Relaxed crystal structures

Er2Rh3Si (R-3m), relaxed in PBEsol:
{"group": "R-3m", "cell": {"a": 5.474, "c": 11.446}, "sites": [["Er", "6c", 0, 0, 0.371], ["Rh", "9d", 0.5, 0, 0.5], ["Si", "3a", 0, 0, 0]]}

Hf2ZnAl3 (R-3m), relaxed in r2SCAN:
{"group": "R-3m", "cell": {"a": 5.26, "c": 12.603}, "sites": [["Hf", "6c", 0, 0, 0.3756], ["Zn", "3a", 0, 0, 0], ["Al", "9d", 0.5, 0, 0.5]]}

Sr2Rh3Sb (R-3m), relaxed in r2SCAN:
{"group": "R-3m", "cell": {"a": 5.792, "c": 12.67}, "sites": [["Sr", "6c", 0, 0, 0.3732], ["Rh", "9d", 0.5, 0, 0.5], ["Sb", "3a", 0, 0, 0]]}

Er2Ir3Si (R-3m), relaxed in r2SCAN:
{"group": "R-3m", "cell": {"a": 5.507, "c": 11.635}, "sites": [["Er", "6c", 0, 0, 0.3738], ["Ir", "9d", 0.5, 0, 0.5], ["Si", "3a", 0, 0, 0]]}
